Relaxed structures from a DFT study of interstitial F at the Σ3 (112)[1-10] symmetric tilt grain boundary in CsCl-type RuAl

They can include metastable forms and reference structures, such as a clean host or a free molecule. Learned potentials proposed many of the starting structures, and made any amorphous part.

A bicrystal and its third vector (Al88FRu88), relaxed in r2SCAN:
177
Lattice="8.4373 5.1668 0 -8.4373 5.1668 0 0 0 27.138" pbc="T T T"
Al 1.054 0.952 0
Ru -3.165 3.518 0
Ru 1.054 3.517 0
Ru 5.273 3.518 0
Al -3.162 6.12 0
Al 1.054 6.119 0
Al 5.271 6.12 0
Ru 1.054 8.683 0
Ru -5.272 5.135 1.255
Ru -1.054 5.134 1.256
Ru 3.163 5.134 1.256
Ru 7.381 5.135 1.255
Al -1.055 2.572 1.363
Al 3.164 2.572 1.363
Al -1.055 7.739 1.362
Al 3.164 7.739 1.362
Ru 1.054 1.68 2.454
Al -3.164 4.27 2.518
Al 1.054 4.269 2.518
Al 5.272 4.27 2.518
Ru -3.164 6.848 2.455
Ru 1.054 6.846 2.455
Ru 5.272 6.848 2.455
Al 1.054 9.435 2.513
Al -1.057 0.878 3.745
Ru -5.274 3.455 3.736
Ru -1.055 3.456 3.738
Ru 3.164 3.456 3.738
Al -5.271 6.045 3.745
Al -1.055 6.045 3.747
Al 3.164 6.045 3.747
Ru -1.055 8.622 3.736
Al -3.166 2.574 4.922
Al 1.054 2.572 4.919
Ru -7.383 5.162 4.922
Ru -3.164 5.164 4.934
Ru 1.054 5.164 4.932
Ru 5.272 5.164 4.934
Al -3.162 7.74 4.922
Al 1.054 7.738 4.92
Ru -1.058 1.74 6.165
Al -5.275 4.324 6.168
Al -1.055 4.325 6.173
Al 3.163 4.325 6.173
Ru -5.27 6.907 6.165
Ru -1.054 6.906 6.171
Ru 3.162 6.906 6.171
Al -1.054 9.491 6.168
Al 1.054 0.842 7.337
Ru -3.169 3.44 7.368
Ru 1.054 3.43 7.364
Ru 5.277 3.44 7.368
Al -3.166 6.023 7.369
Al 1.054 6.013 7.369
Al 5.274 6.023 7.369
Ru 1.054 8.597 7.363
Al -1.065 2.606 8.609
Al 3.173 2.606 8.609
Ru -5.278 5.181 8.599
Ru -1.064 5.18 8.609
Ru 3.173 5.18 8.609
Ru 7.386 5.181 8.599
Al -1.056 7.77 8.62
Al 3.164 7.77 8.62
Ru 1.054 1.699 9.757
Al -3.189 4.31 9.792
Al 1.054 4.332 9.757
Al 5.297 4.31 9.792
Ru -3.163 6.896 9.809
Ru 1.054 6.894 9.805
Ru 5.271 6.896 9.808
Al 1.054 9.454 9.783
Al -1.049 0.904 11.022
Al -5.28 6.071 11.022
Al -1.057 6.075 11.033
Al 3.165 6.075 11.033
Ru -5.281 3.494 11.091
Ru -1.103 3.499 11.084
Ru 3.212 3.499 11.084
Ru -1.048 8.66 11.091
Al 1.054 2.759 11.881
Al -3.195 2.604 12.194
Al -3.134 7.77 12.194
Al 1.054 7.763 12.195
Ru -7.383 5.122 12.281
Ru -3.172 5.214 12.3
Ru 1.054 5.232 12.308
Ru 5.281 5.214 12.3
Ru -1.185 1.62 13.568
F 1.053 2.239 13.569
Al -5.26 4.196 13.569
Al -1.102 4.258 13.569
Al 3.21 4.258 13.569
Ru -5.145 6.787 13.569
Ru -1.05 6.826 13.569
Ru 3.158 6.826 13.569
Al -1.069 9.363 13.569
Ru -3.172 5.214 14.837
Ru 1.054 5.232 14.829
Ru 5.28 5.214 14.837
Al -3.195 2.604 14.943
Ru -7.383 5.122 14.856
Al -3.134 7.771 14.943
Al 1.054 7.763 14.942
Al 1.054 2.759 15.256
Ru -5.281 3.494 16.046
Ru -1.048 8.66 16.046
Al -1.049 0.905 16.116
Ru -1.103 3.499 16.053
Ru 3.212 3.5 16.053
Al -5.28 6.072 16.116
Al -1.057 6.075 16.104
Al 3.165 6.075 16.104
Al -3.189 4.31 17.345
Al 5.297 4.31 17.345
Ru -3.163 6.896 17.329
Ru 1.054 6.894 17.332
Ru 5.271 6.896 17.329
Ru 1.054 1.699 17.38
Al 1.054 4.332 17.38
Al 1.054 9.454 17.354
Al -1.065 2.607 18.528
Al 3.173 2.607 18.528
Ru -5.278 5.181 18.538
Ru -1.064 5.181 18.528
Ru 3.173 5.181 18.528
Ru 7.386 5.181 18.538
Al -1.056 7.77 18.518
Al 3.164 7.77 18.518
Al 1.054 0.843 19.8
Ru -3.168 3.441 19.769
Ru 1.054 3.43 19.774
Ru 5.277 3.441 19.769
Al -3.165 6.023 19.769
Al 1.054 6.014 19.768
Al 5.274 6.023 19.769
Ru 1.054 8.597 19.774
Ru -1.058 1.741 20.972
Al -5.275 4.325 20.97
Al -1.055 4.325 20.964
Al 3.163 4.325 20.964
Ru -5.27 6.907 20.972
Ru -1.054 6.907 20.966
Ru 3.162 6.907 20.966
Al -1.054 9.491 20.97
Al -3.166 2.574 22.215
Al 1.054 2.572 22.218
Ru -7.383 5.162 22.215
Ru -3.164 5.165 22.204
Ru 1.054 5.164 22.205
Ru 5.272 5.165 22.204
Al -3.162 7.741 22.215
Al 1.054 7.739 22.218
Al -1.057 0.878 23.392
Ru -5.274 3.455 23.401
Ru -1.055 3.456 23.399
Ru 3.164 3.456 23.399
Al -5.271 6.045 23.392
Al -1.055 6.045 23.391
Al 3.164 6.045 23.391
Ru -1.055 8.622 23.401
Al -3.164 4.27 24.619
Al 1.054 4.269 24.619
Al 5.272 4.27 24.619
Al 1.054 9.435 24.624
Ru 1.054 1.68 24.683
Ru -3.164 6.848 24.682
Ru 1.054 6.847 24.682
Ru 5.272 6.848 24.682
Al -1.055 2.573 25.775
Al 3.164 2.573 25.775
Al -1.055 7.739 25.776
Al 3.164 7.739 25.776
Ru -5.272 5.135 25.882
Ru -1.054 5.135 25.881
Ru 3.163 5.135 25.881
Ru 7.381 5.135 25.882

A bicrystal and its third vector (Al44FRu44), relaxed in r2SCAN:
89
Lattice="4.2186 5.1668 -0.0002 -4.2186 5.1668 -0.0002 0 -0.001 27.2084" pbc="T T T"
Ru 1.054 3.516 0.001
Al -3.164 6.117 0.001
Al 1.054 6.118 0.001
Ru 1.054 8.682 0.001
Ru -1.055 5.134 1.257
Ru 3.163 5.134 1.257
Al -1.056 2.571 1.364
Al -1.054 7.737 1.363
Ru 1.054 1.678 2.457
Al -3.164 4.266 2.516
Al 1.054 4.267 2.517
Ru 1.054 6.844 2.457
Ru -1.054 3.452 3.74
Al -1.055 6.042 3.746
Al 3.164 6.042 3.747
Ru -1.056 8.619 3.739
Al 1.054 2.568 4.923
Ru -3.164 5.158 4.928
Ru 1.054 5.159 4.931
Al 1.054 7.734 4.921
Ru -1.057 1.736 6.17
Al -1.053 4.321 6.174
Al 3.162 4.321 6.174
Ru -1.053 6.903 6.17
Al -3.164 6.005 7.349
Ru 1.054 3.426 7.368
Al 1.054 6.011 7.368
Ru 1.054 8.594 7.363
Al -1.058 2.601 8.618
Ru -1.054 5.177 8.608
Ru 3.163 5.177 8.608
Al -1.052 7.768 8.618
Ru 1.054 1.698 9.772
Al -3.164 4.298 9.776
Al 1.054 4.328 9.777
Ru 1.054 6.896 9.81
Al -1.056 6.067 11.039
Al 3.165 6.067 11.04
Ru -1.092 3.492 11.098
Ru -1.018 8.658 11.098
Al 1.055 2.746 11.902
Al 1.054 7.75 12.221
Ru -3.164 5.122 12.302
Ru 1.054 5.233 12.339
Ru -1.149 1.611 13.606
F 1.053 2.268 13.606
Al -1.079 4.223 13.606
Al 3.188 4.223 13.606
Ru -0.962 6.777 13.605
Ru -3.164 5.122 14.909
Ru 1.054 5.233 14.872
Al 1.054 7.75 14.991
Al 1.055 2.745 15.309
Ru -1.092 3.492 16.114
Ru -1.018 8.659 16.113
Al -1.056 6.068 16.171
Al 3.165 6.068 16.171
Ru 1.054 1.699 17.439
Al -3.164 4.298 17.435
Al 1.054 4.328 17.434
Ru 1.055 6.897 17.401
Al -1.058 2.602 18.593
Ru -1.054 5.177 18.603
Ru 3.163 5.177 18.603
Al -1.052 7.768 18.593
Ru 1.054 3.427 19.844
Al 1.054 6.012 19.843
Ru 1.054 8.595 19.848
Al -3.164 6.006 19.862
Ru -1.057 1.737 21.041
Al -1.053 4.322 21.037
Al 3.162 4.322 21.037
Ru -1.053 6.904 21.041
Al 1.054 2.569 22.289
Ru -3.164 5.159 22.284
Ru 1.054 5.159 22.28
Al 1.054 7.735 22.291
Ru -1.054 3.453 23.472
Al -1.055 6.043 23.464
Al 3.164 6.043 23.464
Ru -1.055 8.62 23.472
Al -3.164 4.267 24.695
Al 1.054 4.267 24.694
Ru 1.054 1.679 24.755
Ru 1.054 6.845 24.754
Al -1.055 2.571 25.848
Al -1.054 7.738 25.848
Ru -1.054 5.135 25.954
Ru 3.163 5.135 25.954

A bicrystal and its third vector (Al22FRu22), relaxed in r2SCAN:
45
Lattice="4.2186 0 0 0 5.1668 0.0006 -0.0001 0.0032 27.3973" pbc="T T T"
Al 1.046 0.945 0
Ru 1.048 3.511 0
Ru 3.155 5.133 1.259
Al 3.157 2.571 1.363
Ru 1.047 1.679 2.457
Al 1.046 4.266 2.511
Al 3.157 0.879 3.745
Ru 3.156 3.455 3.742
Al 1.047 2.566 4.924
Ru 1.047 5.155 4.924
Ru 3.157 1.738 6.169
Al 3.156 4.325 6.18
Al 1.049 0.832 7.341
Ru 1.046 3.426 7.369
Ru 3.159 0.013 8.621
Al 3.155 2.611 8.615
Ru 1.046 1.705 9.746
Al 1.049 4.311 9.808
Al 3.157 0.897 11.066
Ru 3.155 3.498 11.117
Al 1.012 2.581 11.956
Ru 1.06 0.053 12.394
Ru 3.193 1.492 13.699
F 1.324 2.711 13.698
Al 3.204 4.215 13.698
Ru 1.059 0.058 15.002
Al 1.012 2.587 15.442
Al 3.156 0.902 16.332
Ru 3.155 3.503 16.281
Al 1.049 4.316 17.589
Ru 1.046 1.71 17.651
Ru 3.159 0.018 18.777
Al 3.154 2.616 18.782
Ru 1.046 3.431 20.028
Al 1.048 0.837 20.056
Ru 3.156 1.743 21.228
Al 3.156 4.329 21.218
Al 1.047 2.571 22.474
Ru 1.047 5.16 22.473
Al 3.156 0.883 23.652
Ru 3.156 3.46 23.656
Ru 1.047 1.684 24.941
Al 1.046 4.271 24.886
Al 3.157 2.576 26.035
Ru 3.155 5.138 26.139
